Relaxed structures from a DFT study of these cases:
- MoO2Cl2 adsorbed on a full inhibitor layer of butanethiol (bound by BuSH + OH* → C4H9S* + H2O; 3.1 per nm²), less one molecule per cell, on amorphous Ta2O5 with 4.7 OH per nm²
- the reaction [C4H9S]* + MoO2Cl2 → Cl* + [C4H9S]MoO2Cl at a full inhibitor layer of butanethiol (bound by BuSH + OH* → C4H9S* + H2O; 3.1 per nm²), less one molecule per cell, on amorphous Ta2O5 with 4.7 OH per nm²
- the reaction O-H* + MoO2Cl2 → O-MoO2Cl* + HCl at a full inhibitor layer of butanethiol (bound by BuSH + OH* → C4H9S* + H2O; 3.1 per nm²) on amorphous Ta2O5 with 4.7 OH per nm²
- the reaction O-H* + MoO2Cl2 → O-MoO2Cl* + HCl at a full inhibitor layer of butanethiol (bound by BuSH + OH* → C4H9S* + H2O; 3.1 per nm²), less one molecule per cell, on amorphous Ta2O5 with 4.7 OH per nm²
- the reaction [C4H9S]* + MoO2Cl2 → Cl* + [C4H9S]MoO2Cl at a full inhibitor layer of butanethiol (bound by BuSH + OH* → C4H9S* + H2O; 3.1 per nm²) on amorphous Ta2O5 with 4.7 OH per nm²
- MoO2Cl2 adsorbed on a full inhibitor layer of butanethiol (bound by BuSH + OH* → C4H9S* + H2O; 3.1 per nm²) on amorphous Ta2O5 with 4.7 OH per nm²

They can include metastable forms and reference structures, such as a clean host or a free molecule. Learned potentials proposed many of the starting structures, and made any amorphous part.

A slab (C12H36O63S3Ta24), relaxed in r2SCAN+rVV10 with the first 49 atoms held:
138
Lattice="11.1278 0 0 -0.443 11.4116 0 0 0 30" pbc="T T F"
H 3.724 9.519 6
H 2.882 7.387 6.176
O 2.842 9.295 6.318
O 2.924 6.495 6.567
H 0.595 9.244 6.573
H 1.854 0.684 7.546
O 0.745 9.534 7.479
H 6.773 5.905 7.679
O 9.882 7.999 7.74
O 7.698 6.181 7.752
O 4.599 10.291 7.785
O 2.536 0.328 8.125
O 4.84 5.154 8.054
Ta 2.679 9.712 8.248
Ta 3.183 6.081 8.387
O 7.596 0.341 8.471
O 9.711 10.951 8.577
H 5.228 4.593 8.747
O 1.61 5.16 8.701
O 10.525 2.332 8.774
O 10.202 5.142 8.752
Ta 9.133 6.652 8.841
O 3.209 7.957 8.753
Ta 5.841 0.005 9.033
O 1.934 2.64 8.963
Ta 10.502 9.309 9.037
O 4.866 1.625 9.154
Ta 9.224 1.087 9.33
Ta 0.371 3.85 9.551
O 7.918 2.576 9.663
O 1.227 9.525 9.707
Ta 3.028 1.444 9.814
O 8.508 8.423 9.819
O 3.427 10.754 9.916
O -0.254 7.551 10.129
O 3.652 5.793 10.381
O 8.093 5.995 10.474
O 5.946 4.169 10.618
O 5.814 10.594 10.649
Ta 7.89 4.029 10.814
O 9.86 3.814 10.904
O 9.649 0.663 11.041
O 5.704 8.032 10.97
O 10.435 9.963 11.014
O 1.763 1.004 11.234
O 3.557 2.826 11.165
O 1.224 3.877 11.188
Ta 7.494 7.897 11.373
O 2.809 8.551 11.393
Ta 4.316 4.61 11.554
Ta 0.806 8.422 11.563
Ta 4.365 9.517 11.562
Ta -0.219 11.396 12.232
O 1.307 6.808 12.499
O 7.656 9.396 12.496
O 3.786 11.167 12.531
O -0.037 2.028 12.58
O 8.002 3.516 12.589
Ta 1.952 2.721 12.707
O 10.221 8.062 12.717
O 1.008 9.98 12.716
O 2.905 4.616 12.932
O 5.369 5.522 12.873
Ta 10.018 3.588 12.991
O 9.947 5.418 13.028
O 7.698 6.82 13.018
O 4.823 8.934 13.291
O 3.588 2.288 13.651
O 9.697 11.013 13.662
O 1.648 0.866 13.775
O 0.791 3.932 13.847
Ta 3.504 0.392 14.087
Ta 1.706 5.801 14.097
Ta 9.624 7.044 14.115
O 7.353 0.253 14.166
Ta 8.119 10.198 14.191
Ta 6.489 5.895 14.319
O 2.957 7.193 14.584
O 9.396 3.134 14.769
O 0.115 6.61 14.945
O 8.69 8.522 14.997
O 3.025 10.079 15.044
Ta 4.133 8.553 15.067
O 6.313 4.224 15.225
O 8.33 5.68 15.19
O 5.616 7.138 15.283
O 4.918 0.831 15.384
O 6.048 9.686 15.449
H 1.916 2.689 15.69
Ta 8.048 3.785 15.897
Ta 6.638 0.428 15.987
O 8.191 10.977 16.148
S 2.641 4.94 16.192
H 6.364 9.183 16.212
O 7.367 2.113 16.482
C 1.946 3.3 16.592
H 0.91 3.436 16.917
H 8.48 10.445 16.895
H 2.525 0.572 16.982
H 4.862 6.283 17.331
H 3.826 2.618 17.376
S 3.973 8.512 17.53
C 2.769 2.606 17.664
O 5.79 11.145 17.705
H 9.676 1.753 17.815
C 2.315 1.167 17.883
H 5.246 10.35 17.901
H 1.226 1.142 18.002
S 8.72 4.524 18.034
C 4.878 7.025 18.126
H 5.917 7.308 18.316
H 10.09 10.815 18.427
H 2.693 3.166 18.603
C 9.584 1.972 18.884
H 7.521 2.632 18.928
H 4.947 4.459 18.931
H 4.076 0.55 18.98
C 2.989 0.517 19.082
C 8.519 3.034 19.104
H 8.284 0.301 19.235
H 10.557 2.353 19.211
H 3.191 6.21 19.153
H 2.253 10.882 19.189
C 4.24 6.435 19.37
C 9.876 11.03 19.48
C 9.237 0.681 19.622
C 4.963 5.154 19.779
H -0.311 11.359 19.928
H 2.725 1.043 20.004
H 6.019 5.375 19.973
H 9.586 10.095 19.961
H 8.556 3.422 20.123
H 4.252 7.158 20.192
H 9.071 0.896 20.684
H 3.286 4.257 20.817
C 4.337 4.491 20.999
H 4.846 3.561 21.255
H 4.381 5.149 21.87

A slab (C12H36O63S3Ta24), relaxed in r2SCAN+rVV10 with the first 49 atoms held:
138
Lattice="11.1278 0 0 -0.443 11.4116 0 0 0 30" pbc="T T F"
H 3.724 9.519 6
H 2.882 7.387 6.176
O 2.842 9.295 6.318
O 2.924 6.495 6.567
H 0.595 9.244 6.573
H 1.854 0.684 7.546
O 0.745 9.534 7.479
H 6.773 5.905 7.679
O 9.882 7.999 7.74
O 7.698 6.181 7.752
O 4.599 10.291 7.785
O 2.536 0.328 8.125
O 4.84 5.154 8.054
Ta 2.679 9.712 8.248
Ta 3.183 6.081 8.387
O 7.596 0.341 8.471
O 9.711 10.951 8.577
H 5.228 4.593 8.747
O 1.61 5.16 8.701
O 10.525 2.332 8.774
O 10.202 5.142 8.752
Ta 9.133 6.652 8.841
O 3.209 7.957 8.753
Ta 5.841 0.005 9.033
O 1.934 2.64 8.963
Ta 10.502 9.309 9.037
O 4.866 1.625 9.154
Ta 9.224 1.087 9.33
Ta 0.371 3.85 9.551
O 7.918 2.576 9.663
O 1.227 9.525 9.707
Ta 3.028 1.444 9.814
O 8.508 8.423 9.819
O 3.427 10.754 9.916
O -0.254 7.551 10.129
O 3.652 5.793 10.381
O 8.093 5.995 10.474
O 5.946 4.169 10.618
O 5.814 10.594 10.649
Ta 7.89 4.029 10.814
O 9.86 3.814 10.904
O 9.649 0.663 11.041
O 5.704 8.032 10.97
O 10.435 9.963 11.014
O 1.763 1.004 11.234
O 3.557 2.826 11.165
O 1.224 3.877 11.188
Ta 7.494 7.897 11.373
O 2.809 8.551 11.393
Ta 4.314 4.608 11.554
Ta 0.806 8.427 11.561
Ta 4.368 9.521 11.565
Ta -0.234 11.394 12.247
O 1.316 6.811 12.499
O 7.675 9.404 12.466
O 3.782 11.165 12.526
O -0.035 2.029 12.582
O 8.007 3.519 12.593
Ta 1.953 2.723 12.703
O 10.228 8.059 12.707
O 0.996 9.981 12.727
O 2.901 4.622 12.928
O 5.37 5.507 12.886
Ta 10.023 3.593 12.986
O 9.954 5.421 13.015
O 7.693 6.813 13.011
O 4.858 8.952 13.3
O 3.593 2.297 13.629
O 9.658 11.035 13.669
O 1.652 0.871 13.786
O 0.796 3.934 13.855
O 7.223 0.183 14.08
Ta 3.513 0.403 14.084
Ta 1.701 5.803 14.093
Ta 9.624 7.046 14.105
Ta 8.069 10.195 14.184
Ta 6.493 5.892 14.323
O 2.95 7.224 14.574
O 9.414 3.131 14.769
O 0.117 6.609 14.943
O 8.662 8.506 14.951
O 3.072 10.098 15.049
Ta 4.148 8.543 15.06
O 8.337 5.675 15.177
O 6.323 4.229 15.251
O 5.629 7.149 15.288
O 4.912 0.892 15.368
O 6.186 9.701 15.498
H 2.098 2.679 15.725
Ta 8.068 3.79 15.897
Ta 6.629 0.432 15.954
O 8.226 11.036 16.126
S 2.687 4.977 16.18
H 9.386 0.251 16.261
H 6.485 9.189 16.263
O 7.438 2.085 16.445
C 2.045 3.321 16.606
H 0.989 3.417 16.876
H 2.624 0.64 17.196
H 4.932 6.347 17.393
H 3.913 2.724 17.475
S 3.972 8.553 17.513
C 2.849 2.713 17.743
O 5.697 11.212 17.663
H 5.176 10.407 17.878
S 8.782 4.523 18.016
C 2.423 1.284 18.062
H 1.338 1.251 18.221
C 4.88 7.1 18.177
H 9.295 2.172 18.374
H 5.897 7.416 18.426
H 2.745 3.339 18.636
H 6.842 2.481 18.93
C 8.925 2.975 19.014
H 4.226 0.771 19.142
H 5.002 4.561 19.065
H 3.158 6.243 19.108
C 3.144 0.728 19.282
C 4.18 6.515 19.39
H 2.431 11.099 19.468
H 8.024 0.467 19.748
C 7.624 2.579 19.688
H 9.705 3.206 19.74
C 4.923 5.279 19.889
H 2.898 1.309 20.175
H 5.95 5.554 20.152
H 4.106 7.262 20.188
H 7.312 3.38 20.367
C 7.749 1.26 20.451
H 6.758 0.993 20.828
H 3.217 4.329 20.831
C 4.24 4.623 21.081
H 9.767 1.443 21.262
H 4.773 3.726 21.404
C 8.741 1.304 21.608
H 4.186 5.308 21.93
H 8.717 0.376 22.18
H 8.509 2.123 22.294

A slab (C12H36O63S3Ta24), relaxed in r2SCAN+rVV10 with the first 49 atoms held:
138
Lattice="11.1278 0 0 -0.443 11.4116 0 0 0 30" pbc="T T F"
H 3.724 9.519 6
H 2.882 7.387 6.176
O 2.842 9.295 6.318
O 2.924 6.495 6.567
H 0.595 9.244 6.573
H 1.854 0.684 7.546
O 0.745 9.534 7.479
H 6.773 5.905 7.679
O 9.882 7.999 7.74
O 7.698 6.181 7.752
O 4.599 10.291 7.785
O 2.536 0.328 8.125
O 4.84 5.154 8.054
Ta 2.679 9.712 8.248
Ta 3.183 6.081 8.387
O 7.596 0.341 8.471
O 9.711 10.951 8.577
H 5.228 4.593 8.747
O 1.61 5.16 8.701
O 10.525 2.332 8.774
O 10.202 5.142 8.752
Ta 9.133 6.652 8.841
O 3.209 7.957 8.753
Ta 5.841 0.005 9.033
O 1.934 2.64 8.963
Ta 10.502 9.309 9.037
O 4.866 1.625 9.154
Ta 9.224 1.087 9.33
Ta 0.371 3.85 9.551
O 7.918 2.576 9.663
O 1.227 9.525 9.707
Ta 3.028 1.444 9.814
O 8.508 8.423 9.819
O 3.427 10.754 9.916
O -0.254 7.551 10.129
O 3.652 5.793 10.381
O 8.093 5.995 10.474
O 5.946 4.169 10.618
O 5.814 10.594 10.649
Ta 7.89 4.029 10.814
O 9.86 3.814 10.904
O 9.649 0.663 11.041
O 5.704 8.032 10.97
O 10.435 9.963 11.014
O 1.763 1.004 11.234
O 3.557 2.826 11.165
O 1.224 3.877 11.188
Ta 7.494 7.897 11.373
O 2.809 8.551 11.393
Ta 4.315 4.605 11.551
Ta 0.805 8.427 11.558
Ta 4.368 9.519 11.567
Ta -0.234 11.392 12.248
O 1.309 6.811 12.491
O 7.667 9.4 12.476
O 3.782 11.162 12.535
O -0.039 2.026 12.587
O 8 3.514 12.591
Ta 1.949 2.719 12.703
O 10.21 8.06 12.688
O 0.991 9.976 12.731
O 2.905 4.62 12.933
O 5.37 5.495 12.889
Ta 10.014 3.589 12.993
O 9.944 5.417 13.006
O 7.688 6.808 13.007
O 4.855 8.943 13.3
O 3.585 2.295 13.641
O 9.657 11.029 13.672
O 1.651 0.865 13.787
O 0.789 3.942 13.838
O 7.235 0.185 14.104
Ta 3.514 0.401 14.094
Ta 1.708 5.804 14.086
Ta 9.618 7.044 14.087
Ta 8.072 10.192 14.191
Ta 6.499 5.879 14.32
O 2.974 7.195 14.574
O 9.41 3.153 14.781
O 0.118 6.624 14.913
O 8.663 8.497 14.957
Ta 4.156 8.537 15.065
O 3.072 10.083 15.053
O 8.34 5.668 15.175
O 6.325 4.222 15.265
O 5.643 7.138 15.286
O 4.915 0.88 15.377
O 6.16 9.688 15.499
H 1.715 2.748 15.721
Ta 8.06 3.787 15.927
Ta 6.631 0.423 15.979
O 8.207 10.993 16.149
S 2.573 4.957 16.222
H 6.469 9.181 16.264
H 9.368 0.186 16.357
O 7.454 2.071 16.467
C 1.818 3.342 16.63
H 2.094 0.607 17.014
H 0.806 3.524 17.006
H 3.678 2.498 17.289
H -0.239 6.179 17.262
H 4.935 6.293 17.353
H 8.296 6.679 17.393
S 3.963 8.494 17.519
C 2.649 2.59 17.654
H 10.306 7.775 17.667
O 5.684 11.18 17.671
C 2.077 1.205 17.936
H 5.179 10.369 17.888
C 10.367 6.745 18.038
S 8.714 4.417 18.097
H 1.02 1.298 18.214
C 8.928 6.255 18.172
C 4.871 7.026 18.155
H 5.883 7.346 18.42
H 2.699 3.165 18.585
H 3.898 0.392 18.774
C 2.84 0.474 19.032
H 4.993 4.458 18.971
H 0.909 4.762 19.119
H 3.153 6.134 19.055
H 8.505 6.532 19.141
H 0.994 7.274 19.117
H 2.011 10.878 19.189
C 4.171 6.405 19.349
C 0.06 6.742 19.323
C 4.916 5.155 19.813
C 0.385 5.359 19.871
H 2.771 1.017 19.977
H 5.945 5.419 20.083
H 10.663 7.329 20.086
H 10.616 4.808 20.162
H 4.091 7.128 20.168
H 3.218 4.168 20.726
H 1.029 5.432 20.749
C 4.234 4.469 20.988
H 4.778 3.575 21.297
H 4.167 5.137 21.85

A slab (C12H36O63S3Ta24), relaxed in r2SCAN+rVV10 with the first 49 atoms held:
138
Lattice="11.1278 0 0 -0.443 11.4116 0 0 0 30" pbc="T T F"
H 3.724 9.519 6
H 2.882 7.387 6.176
O 2.842 9.295 6.318
O 2.924 6.495 6.567
H 0.595 9.244 6.573
H 1.854 0.684 7.546
O 0.745 9.534 7.479
H 6.773 5.905 7.679
O 9.882 7.999 7.74
O 7.698 6.181 7.752
O 4.599 10.291 7.785
O 2.536 0.328 8.125
O 4.84 5.154 8.054
Ta 2.679 9.712 8.248
Ta 3.183 6.081 8.387
O 7.596 0.341 8.471
O 9.711 10.951 8.577
H 5.228 4.593 8.747
O 1.61 5.16 8.701
O 10.525 2.332 8.774
O 10.202 5.142 8.752
Ta 9.133 6.652 8.841
O 3.209 7.957 8.753
Ta 5.841 0.005 9.033
O 1.934 2.64 8.963
Ta 10.502 9.309 9.037
O 4.866 1.625 9.154
Ta 9.224 1.087 9.33
Ta 0.371 3.85 9.551
O 7.918 2.576 9.663
O 1.227 9.525 9.707
Ta 3.028 1.444 9.814
O 8.508 8.423 9.819
O 3.427 10.754 9.916
O -0.254 7.551 10.129
O 3.652 5.793 10.381
O 8.093 5.995 10.474
O 5.946 4.169 10.618
O 5.814 10.594 10.649
Ta 7.89 4.029 10.814
O 9.86 3.814 10.904
O 9.649 0.663 11.041
O 5.704 8.032 10.97
O 10.435 9.963 11.014
O 1.763 1.004 11.234
O 3.557 2.826 11.165
O 1.224 3.877 11.188
Ta 7.494 7.897 11.373
O 2.809 8.551 11.393
Ta 4.316 4.607 11.553
Ta 0.805 8.43 11.557
Ta 4.368 9.519 11.565
Ta -0.236 11.394 12.25
O 1.314 6.814 12.496
O 7.669 9.401 12.474
O 3.783 11.158 12.533
O -0.042 2.027 12.586
O 8.001 3.506 12.59
Ta 1.947 2.719 12.701
O 10.215 8.059 12.691
O 0.991 9.976 12.73
O 2.903 4.62 12.933
O 5.366 5.51 12.885
Ta 10.012 3.589 12.997
O 9.936 5.416 13.003
O 7.684 6.811 13.011
O 4.856 8.939 13.299
O 3.586 2.292 13.631
O 9.656 11.031 13.672
O 1.647 0.866 13.783
O 0.788 3.94 13.841
O 7.231 0.185 14.095
Ta 3.511 0.399 14.09
Ta 1.706 5.801 14.084
Ta 9.613 7.044 14.085
Ta 8.068 10.195 14.191
Ta 6.488 5.887 14.327
O 2.953 7.209 14.589
O 9.412 3.165 14.789
O 0.109 6.61 14.915
O 8.664 8.499 14.956
O 3.065 10.084 15.046
Ta 4.152 8.539 15.06
O 6.315 4.218 15.24
O 8.331 5.673 15.182
O 5.622 7.131 15.307
O 4.911 0.882 15.367
O 6.168 9.69 15.495
H 2.01 2.675 15.668
Ta 8.047 3.791 15.923
Ta 6.626 0.428 15.974
O 8.206 11.006 16.144
S 2.604 4.949 16.209
H 6.475 9.187 16.263
H 9.37 0.195 16.353
O 7.434 2.081 16.462
C 1.928 3.288 16.566
H 0.863 3.384 16.796
H 2.463 0.592 17.019
H -0.095 5.693 17.138
H 10.698 8.184 17.172
H 8.713 6.696 17.365
H 3.749 2.646 17.503
S 3.979 8.556 17.517
H 4.654 6.259 17.649
C 2.674 2.623 17.71
H 1.146 7.634 17.699
O 5.679 11.196 17.665
C 2.234 1.178 17.921
H 5.148 10.395 17.878
H 1.145 1.136 18.044
C 10.717 6.215 18.044
H 6.023 7.336 17.967
C 0.09 7.658 17.982
S 8.587 4.402 18.131
C 9.205 6.139 18.163
C 4.965 7.156 18.183
H 2.52 3.195 18.63
H 5.176 4.376 18.76
H 0.053 5.692 18.886
H 4.007 0.618 19.027
C 2.922 0.54 19.121
H 8.851 6.527 19.12
H 0.34 9.437 19.193
H 2.229 10.894 19.215
C -0.075 8.432 19.283
H 10.004 8.54 19.57
C 4.745 7.023 19.681
C 5.117 4.499 19.843
H 3.68 6.852 19.872
H 2.628 1.042 20.046
H 6.624 6.027 20.024
H 4.081 4.32 20.139
H 0.446 7.933 20.104
H 5.003 7.969 20.167
H 5.735 3.719 20.292
C 5.569 5.884 20.285
H 5.513 5.955 21.375

A slab (C12Cl2H36MoO65S3Ta24), relaxed in r2SCAN+rVV10 with the first 49 atoms held:
143
Lattice="11.1278 0 0 -0.443 11.4116 0 0 0 30" pbc="T T F"
H 3.724 9.519 6
H 2.882 7.387 6.176
O 2.842 9.295 6.318
O 2.924 6.495 6.567
H 0.595 9.244 6.573
H 1.854 0.684 7.546
O 0.745 9.534 7.479
H 6.773 5.905 7.679
O 9.882 7.999 7.74
O 7.698 6.181 7.752
O 4.599 10.291 7.785
O 2.536 0.328 8.125
O 4.84 5.154 8.054
Ta 2.679 9.712 8.248
Ta 3.183 6.081 8.387
O 7.596 0.341 8.471
O 9.711 10.951 8.577
H 5.228 4.593 8.747
O 1.61 5.16 8.701
O 10.525 2.332 8.774
O 10.202 5.142 8.752
Ta 9.133 6.652 8.841
O 3.209 7.957 8.753
Ta 5.841 0.005 9.033
O 1.934 2.64 8.963
Ta 10.502 9.309 9.037
O 4.866 1.625 9.154
Ta 9.224 1.087 9.33
Ta 0.371 3.85 9.551
O 7.918 2.576 9.663
O 1.227 9.525 9.707
Ta 3.028 1.444 9.814
O 8.508 8.423 9.819
O 3.427 10.754 9.916
O -0.254 7.551 10.129
O 3.652 5.793 10.381
O 8.093 5.995 10.474
O 5.946 4.169 10.618
O 5.814 10.594 10.649
Ta 7.89 4.029 10.814
O 9.86 3.814 10.904
O 9.649 0.663 11.041
O 5.704 8.032 10.97
O 10.435 9.963 11.014
O 1.763 1.004 11.234
O 3.557 2.826 11.165
O 1.224 3.877 11.188
Ta 7.494 7.897 11.373
O 2.809 8.551 11.393
Ta 4.319 4.608 11.553
Ta 0.809 8.423 11.563
Ta 4.366 9.52 11.563
Ta -0.221 11.399 12.22
O 1.31 6.802 12.486
O 7.668 9.418 12.464
O 3.776 11.186 12.512
O -0.039 2.036 12.594
O 8.008 3.514 12.59
Ta 1.941 2.745 12.71
O 10.236 8.073 12.726
O 1.013 9.994 12.707
O 2.897 4.628 12.92
O 5.375 5.496 12.89
Ta 10.016 3.604 13.001
O 9.952 5.434 13.003
O 7.689 6.831 13.019
O 4.844 8.976 13.29
O 3.579 2.304 13.631
O 9.702 11.017 13.666
O 1.633 0.874 13.817
O 0.806 3.939 13.878
O 7.362 0.263 14.129
Ta 3.515 0.406 14.076
Ta 1.726 5.821 14.094
Ta 9.632 7.04 14.113
Ta 8.108 10.198 14.157
Ta 6.482 5.901 14.34
O 2.916 7.3 14.527
O 9.413 3.2 14.781
O 0.118 6.58 14.953
O 8.674 8.52 14.965
Ta 4.14 8.581 15.075
O 3.049 10.133 15.053
O 8.335 5.698 15.183
O 4.938 0.89 15.343
O 6.326 4.249 15.28
O 5.6 7.16 15.282
H 0.594 0.895 15.373
O 6.091 9.715 15.446
Ta 6.638 0.455 15.949
H 2.716 2.742 15.862
Ta 8.07 3.812 15.945
S 2.9 5.129 16.12
H 6.397 9.219 16.224
O 8.222 10.926 16.155
O 7.431 2.1 16.458
Cl 0.204 1.03 16.615
C 2.566 3.432 16.694
H 1.522 3.366 16.999
H 9.24 6.574 17.257
O 10.358 9.285 17.389
H 4.539 3.194 17.506
H 5.051 6.453 17.518
S 3.951 8.605 17.509
H 3.471 0.944 17.648
H 0.331 5.4 17.66
Mo 8.917 10.099 17.68
O 5.804 11.207 17.67
C 3.5 3.092 17.846
H 5.283 10.41 17.91
S 8.643 4.401 18.131
O 7.788 8.905 18.09
C 9.473 6.058 18.186
H 0.194 7.025 18.277
C 4.907 7.229 18.268
C 3.279 1.697 18.422
C -0.158 5.999 18.435
H 3.364 3.835 18.64
H 5.879 7.63 18.56
H 2.229 1.578 18.704
H 8.957 6.583 18.993
H 3.229 6.216 19.109
H 0.982 3.564 19.273
H 5.223 1.573 19.379
Cl 9.579 0.075 19.451
H 5.321 4.859 19.528
C 4.159 6.673 19.465
C 4.169 1.438 19.63
C 0.269 5.535 19.83
H 4.046 0.419 20.002
H 10.492 3.545 19.964
C 0.341 4.024 20.031
H 1.257 5.957 20.033
H 3.873 7.484 20.143
C 4.992 5.642 20.22
H 3.924 2.125 20.444
H 10.726 5.979 20.575
H 5.904 6.12 20.595
H 0.763 3.784 21.01
H 3.32 4.515 21.015
C 4.218 5.023 21.376
H 4.82 4.292 21.917
H 3.898 5.789 22.087

A slab (C12ClH35MoO65S3Ta24), relaxed in r2SCAN+rVV10 with the first 49 atoms held:
141
Lattice="11.1278 0 0 -0.443 11.4116 0 0 0 30" pbc="T T F"
H 3.724 9.519 6
H 2.882 7.387 6.176
O 2.842 9.295 6.318
O 2.924 6.495 6.567
H 0.595 9.244 6.573
H 1.854 0.684 7.546
O 0.745 9.534 7.479
H 6.773 5.905 7.679
O 9.882 7.999 7.74
O 7.698 6.181 7.752
O 4.599 10.291 7.785
O 2.536 0.328 8.125
O 4.84 5.154 8.054
Ta 2.679 9.712 8.248
Ta 3.183 6.081 8.387
O 7.596 0.341 8.471
O 9.711 10.951 8.577
H 5.228 4.593 8.747
O 1.61 5.16 8.701
O 10.525 2.332 8.774
O 10.202 5.142 8.752
Ta 9.133 6.652 8.841
O 3.209 7.957 8.753
Ta 5.841 0.005 9.033
O 1.934 2.64 8.963
Ta 10.502 9.309 9.037
O 4.866 1.625 9.154
Ta 9.224 1.087 9.33
Ta 0.371 3.85 9.551
O 7.918 2.576 9.663
O 1.227 9.525 9.707
Ta 3.028 1.444 9.814
O 8.508 8.423 9.819
O 3.427 10.754 9.916
O -0.254 7.551 10.129
O 3.652 5.793 10.381
O 8.093 5.995 10.474
O 5.946 4.169 10.618
O 5.814 10.594 10.649
Ta 7.89 4.029 10.814
O 9.86 3.814 10.904
O 9.649 0.663 11.041
O 5.704 8.032 10.97
O 10.435 9.963 11.014
O 1.763 1.004 11.234
O 3.557 2.826 11.165
O 1.224 3.877 11.188
Ta 7.494 7.897 11.373
O 2.809 8.551 11.393
Ta 4.317 4.608 11.552
Ta 0.805 8.42 11.564
Ta 4.364 9.517 11.569
Ta -0.229 11.396 12.234
O 1.311 6.814 12.504
O 7.655 9.41 12.486
O 3.759 11.16 12.539
O -0.042 2.032 12.575
O 7.997 3.524 12.592
Ta 1.947 2.721 12.703
O 10.212 8.07 12.702
O 1.005 9.982 12.719
O 2.913 4.611 12.941
O 5.379 5.5 12.879
Ta 10.016 3.595 12.994
O 9.948 5.427 13.011
O 7.702 6.824 13.008
O 4.834 8.943 13.297
O 3.57 2.266 13.655
O 9.677 11.011 13.66
O 1.616 0.858 13.783
O 0.788 3.944 13.828
O 7.32 0.247 14.132
Ta 3.458 0.369 14.091
Ta 1.718 5.799 14.106
Ta 9.631 7.044 14.101
Ta 8.1 10.186 14.177
Ta 6.507 5.883 14.316
O 2.994 7.163 14.594
O 9.412 3.156 14.773
O 0.123 6.627 14.929
O 8.684 8.523 14.981
Ta 4.154 8.536 15.082
O 3.042 10.062 15.055
O 8.351 5.675 15.173
O 6.325 4.248 15.279
O 5.658 7.154 15.262
O 4.87 0.835 15.411
O 6.106 9.702 15.456
H 1.438 2.809 15.738
Ta 6.601 0.448 15.93
Ta 8.072 3.792 15.928
S 2.531 4.913 16.234
H 6.405 9.199 16.231
O 8.239 10.999 16.157
O 7.4 2.089 16.43
C 1.681 3.348 16.653
H 1.669 0.627 16.865
H 3.514 2.326 17.102
H 0.73 3.6 17.134
H 4.924 6.241 17.282
H -0.014 5.954 17.431
H 8.559 6.63 17.363
S 4.048 8.478 17.526
C 2.532 2.48 17.562
O 10.352 9.941 17.74
O 5.939 11.17 17.699
C 1.861 1.134 17.822
H 10.618 7.581 17.823
Mo 8.74 10.409 17.849
H 5.458 10.356 17.951
S 8.767 4.343 18.09
C 4.929 6.962 18.096
C 9.096 6.167 18.187
C 10.572 6.545 18.175
H 3.669 0.039 18.281
H 0.872 1.303 18.266
H 5.961 7.247 18.316
O 7.859 9.017 18.251
H 2.714 2.995 18.512
C 2.688 0.231 18.722
H 5.005 4.385 18.858
H 1.756 10.681 18.879
H 3.217 6.112 19.054
H 8.611 6.48 19.113
C 4.256 6.346 19.308
H 0.907 4.448 19.362
H 1.122 6.96 19.416
Cl 9.093 0.588 19.452
C 0.149 6.472 19.526
H 2.852 0.698 19.697
C 4.977 5.065 19.719
H 6.022 5.292 19.96
C 0.351 5.065 20.074
H 4.234 7.056 20.142
H 10.532 4.56 20.274
H 10.717 7.075 20.251
H 3.279 4.107 20.663
C 4.312 4.372 20.899
H 0.915 5.089 21.008
H 4.838 3.456 21.171
H 4.292 5.022 21.777
